Relaxed structures: I4/mmm Pt2Si(100) on Fm-3m LaTe(100)

5 cells of Pt2Si(100) on 6 of LaTe(100), with [02-1] along [01-3]; the film is strained by +3.9% and +3.0% in the plane and −4.5% along its normal. The learned potential PET-MAD placed the film on the substrate, for up to three pairs of terminations. DFT then relaxed up to 6 Å on each side of the interface, with the rest of the substrate held and the rest of the film rigid, and the same atoms of each slab alone.

The interface (24 La, 60 Pt, 30 Si and 24 Te atoms), relaxed in r2SCAN+rVV10:
138
Lattice="4.5725 9.1449 0 -9.1449 9.1449 0 0 0 35.84" pbc="T T F"
Te -4.557 4.565 6.818
Te 0.015 4.565 6.818
Te -9.13 9.137 6.818
Te -4.557 9.137 6.818
Te 0.015 9.137 6.818
Te -4.557 13.71 6.818
La -2.271 2.28 7.23
La -6.843 6.853 7.23
La -2.271 6.853 7.23
La 2.302 6.853 7.23
La -6.843 11.425 7.23
La -2.271 11.425 7.23
La -4.565 4.566 10.15
La 0.008 4.566 10.15
La -9.137 9.139 10.15
La -4.565 9.139 10.15
La 0.008 9.139 10.15
La -4.565 13.711 10.15
Te -2.278 2.281 10.305
Te -6.85 6.853 10.305
Te -2.278 6.853 10.305
Te 2.295 6.853 10.305
Te -6.85 11.426 10.305
Te -2.278 11.426 10.305
La -2.275 6.876 13.436
La 2.286 6.855 13.42
La -2.293 11.432 13.418
Te -4.577 4.59 13.521
Te -0.003 4.555 13.519
Te -0.001 9.146 13.534
La -6.841 11.432 13.522
La 2.263 11.419 13.457
Te -4.574 13.718 13.505
La -2.31 16.009 13.523
Te -0.002 0.013 13.594
Te -4.579 9.14 13.601
Te 2.278 6.744 16.503
Te -2.289 11.569 16.495
Te -2.267 6.856 16.583
Te 2.268 11.443 16.645
Te -6.86 6.887 16.83
Te -6.844 11.44 16.843
La -4.589 4.602 17.001
La 0.009 4.561 16.995
La 4.427 9.103 17.187
La -4.353 9.181 17.432
La -0.001 9.188 17.734
La -4.556 13.711 18.06
Pt -1.173 7.003 19.608
Pt -6.393 8.122 19.643
Pt -2.364 9.536 19.556
Pt -7.821 10.741 19.565
Pt 1.056 11.434 19.576
Si -2.346 4.694 19.699
Si 1.24 6.735 19.706
Pt 2.425 8.898 19.668
Si -1.365 11.763 19.723
Pt 0.023 4.571 19.772
Pt -4.721 4.727 19.805
Pt -5.477 15.614 19.913
Pt -3.807 11.842 19.972
Si -5.498 10.195 20.119
Si -4.179 17.637 20.055
Si -5.554 6.489 21.326
Si -4.624 13.857 21.424
Si 0.757 3.003 21.513
Pt -3.049 6.075 21.547
Pt -4.368 8.645 21.543
Pt -2.156 13.328 21.541
Pt -1.733 3.365 21.592
Pt 1.928 5.288 21.596
Pt 0.566 7.995 21.645
Si -1.917 8.309 21.562
Si 1.721 10.249 21.579
Pt -3.381 16 21.621
Pt -0.401 0.831 21.654
Pt -0.725 10.554 21.683
Pt -5.999 11.842 21.67
Pt -4.932 5.211 23.401
Pt -6.262 7.936 23.44
Pt -2.672 9.776 23.434
Si -5.152 10.198 23.401
Pt -3.989 12.494 23.443
Pt -5.331 15.256 23.43
Si -4.184 17.539 23.431
Pt 0.112 4.322 23.453
Si -2.417 4.744 23.495
Si 1.296 6.587 23.507
Pt -1.238 6.972 23.476
Pt 2.451 8.831 23.465
Pt -7.639 10.666 23.477
Pt 1.016 11.666 23.485
Si -1.492 12.052 23.486
Pt -0.345 0.65 25.34
Si 0.811 2.914 25.346
Pt -1.693 3.346 25.34
Pt 1.965 5.175 25.34
Pt -3.089 6.137 25.34
Si -5.59 6.572 25.346
Pt 0.569 7.966 25.34
Si -1.932 8.401 25.346
Pt -4.437 8.833 25.34
Si 1.726 10.23 25.346
Pt -0.779 10.662 25.34
Pt -5.832 11.624 25.34
Pt -2.174 13.453 25.34
Si -4.676 13.888 25.346
Pt -3.522 16.149 25.34
Pt 0.09 4.352 27.182
Pt -4.871 5.13 27.183
Pt -1.213 6.959 27.183
Pt -6.312 8.01 27.182
Pt 2.445 8.788 27.183
Pt -2.654 9.839 27.182
Pt -7.615 10.617 27.183
Pt 1.004 11.668 27.182
Pt -3.957 12.446 27.183
Pt -5.397 15.326 27.182
Si -2.39 4.742 27.314
Si 1.268 6.571 27.314
Si -5.134 10.229 27.314
Si -1.476 12.058 27.314
Si -4.219 17.545 27.314
Pt -0.409 0.774 28.998
Pt -1.63 3.216 28.992
Pt 2.028 5.045 28.992
Pt -3.152 6.261 28.998
Pt 0.505 8.09 28.998
Pt -4.373 8.703 28.992
Pt -0.715 10.532 28.992
Pt -5.896 11.748 28.998
Pt -2.238 13.577 28.998
Pt -3.459 16.019 28.992
Si 0.811 2.911 29.066
Si -5.591 6.569 29.066
Si -1.933 8.398 29.066
Si 1.725 10.227 29.066
Si -4.676 13.885 29.066

The strained slab of I4/mmm Pt2Si(100) alone (60 Pt and 30 Si atoms), relaxed in r2SCAN+rVV10:
90
Lattice="4.5725 9.1449 0 -9.1449 9.1449 0 0 0 22.4" pbc="T T F"
Si -2.39 4.741 6.483
Si 1.268 6.57 6.483
Si -5.134 10.228 6.483
Si -1.476 12.057 6.483
Si -4.219 17.544 6.483
Pt 0.043 4.447 6.58
Pt -4.824 5.034 6.581
Pt -1.166 6.863 6.581
Pt -6.359 8.105 6.58
Pt 2.492 8.692 6.581
Pt -2.701 9.934 6.58
Pt -7.567 10.521 6.581
Pt 0.957 11.763 6.58
Pt -3.909 12.35 6.581
Pt -5.444 15.421 6.58
Si 0.81 2.913 8.263
Si -5.591 6.571 8.263
Si -1.933 8.4 8.263
Si 1.725 10.229 8.263
Si -4.676 13.887 8.263
Pt -0.365 0.686 8.399
Pt -1.672 3.309 8.398
Pt 1.986 5.138 8.398
Pt -3.109 6.173 8.399
Pt 0.549 8.002 8.399
Pt -4.416 8.796 8.398
Pt -0.758 10.624 8.398
Pt -5.853 11.66 8.399
Pt -2.195 13.489 8.399
Pt -3.501 16.111 8.398
Pt 0.121 4.295 10.245
Si -2.39 4.741 10.245
Pt -4.902 5.187 10.246
Si 1.268 6.57 10.245
Pt -1.244 7.016 10.246
Pt -6.281 7.953 10.245
Pt 2.414 8.845 10.246
Pt -2.623 9.782 10.245
Si -5.134 10.228 10.245
Pt -7.646 10.674 10.246
Pt 1.035 11.611 10.245
Si -1.476 12.057 10.245
Pt -3.988 12.503 10.246
Pt -5.366 15.269 10.245
Si -4.219 17.544 10.245
Pt -0.345 0.649 12.139
Si 0.812 2.913 12.144
Pt -1.693 3.345 12.138
Pt 1.965 5.174 12.138
Pt -3.088 6.136 12.139
Si -5.59 6.57 12.144
Pt 0.57 7.965 12.139
Si -1.932 8.399 12.144
Pt -4.436 8.832 12.138
Si 1.726 10.228 12.144
Pt -0.778 10.661 12.138
Pt -5.832 11.623 12.139
Pt -2.174 13.452 12.139
Si -4.675 13.886 12.144
Pt -3.522 16.148 12.138
Pt 0.09 4.351 13.981
Pt -4.871 5.128 13.982
Pt -1.213 6.957 13.982
Pt -6.311 8.009 13.981
Pt 2.445 8.786 13.982
Pt -2.654 9.838 13.981
Pt -7.614 10.615 13.982
Pt 1.004 11.667 13.981
Pt -3.956 12.444 13.982
Pt -5.397 15.325 13.981
Si -2.39 4.741 14.113
Si 1.268 6.57 14.113
Si -5.133 10.228 14.113
Si -1.475 12.057 14.113
Si -4.219 17.544 14.113
Pt -0.409 0.772 15.797
Pt -1.629 3.215 15.791
Pt 2.028 5.044 15.791
Pt -3.152 6.259 15.797
Pt 0.506 8.088 15.797
Pt -4.373 8.702 15.791
Pt -0.715 10.531 15.791
Pt -5.896 11.746 15.797
Pt -2.238 13.575 15.797
Pt -3.458 16.018 15.791
Si 0.811 2.91 15.864
Si -5.591 6.568 15.864
Si -1.933 8.397 15.864
Si 1.726 10.226 15.864
Si -4.676 13.884 15.864
